Relaxed crystal structures

LaBi2 (Cmcm), relaxed in r2SCAN+rVV10:
{"group": "Cmcm", "cell": {"a": 4.653, "b": 17.809, "c": 4.629}, "sites": [["La", "4c", 0, 0.1037, 0.25], ["Bi", "4c", 0, 0.4319, 0.25], ["Bi", "4c", 0, 0.7501, 0.25]]}

TlBi2 (P6/mmm), relaxed in r2SCAN+rVV10:
{"group": "P6/mmm", "cell": {"a": 5.671, "c": 3.373}, "sites": [["Tl", "1a", 0, 0, 0], ["Bi", "2d", "1/3", "2/3", 0.5]]}

Th3SiBi2 (Fddd), relaxed in r2SCAN+rVV10:
{"group": "Fddd", "origin": 2, "cell": {"a": 9.008, "b": 12.656, "c": 26.619}, "sites": [["Th", "16e", 0.3467, 0.125, 0.125], ["Th", "32h", 0.1105, 0.3623, 0.2134], ["Si", "16g", 0.125, 0.125, 0.0414], ["Bi", "16g", 0.125, 0.125, 0.3791], ["Bi", "16g", 0.125, 0.125, 0.5449]]}

ThZrBi (I4/mmm), relaxed in r2SCAN+rVV10:
{"group": "I4/mmm", "cell": {"a": 4.402, "c": 17.399}, "sites": [["Th", "4e", 0, 0, 0.1783], ["Zr", "4c", 0, 0.5, 0], ["Bi", "4e", 0, 0, 0.374]]}

SrTi2Bi2O (P4/mmm), relaxed in r2SCAN+rVV10:
{"group": "P4/mmm", "cell": {"a": 4.096, "c": 8.166}, "sites": [["Sr", "1a", 0, 0, 0], ["Ti", "2e", 0, 0.5, 0.5], ["Bi", "2h", 0.5, 0.5, 0.2407], ["O", "1b", 0, 0, 0.5]]}

SrTi2Bi2O (P4/mmm), relaxed in PBEsol:
{"group": "P4/mmm", "cell": {"a": 4.034, "c": 8.235}, "sites": [["Sr", "1a", 0, 0, 0], ["Ti", "2e", 0, 0.5, 0.5], ["Bi", "2h", 0.5, 0.5, 0.2404], ["O", "1b", 0, 0, 0.5]]}

ScHfBi (I4/mmm), no spin, relaxed in r2SCAN+rVV10:
{"group": "I4/mmm", "cell": {"a": 4.195, "c": 16.053}, "sites": [["Sc", "4e", 0, 0, 0.1708], ["Hf", "4c", 0, 0.5, 0], ["Bi", "4e", 0, 0, 0.3578]]}
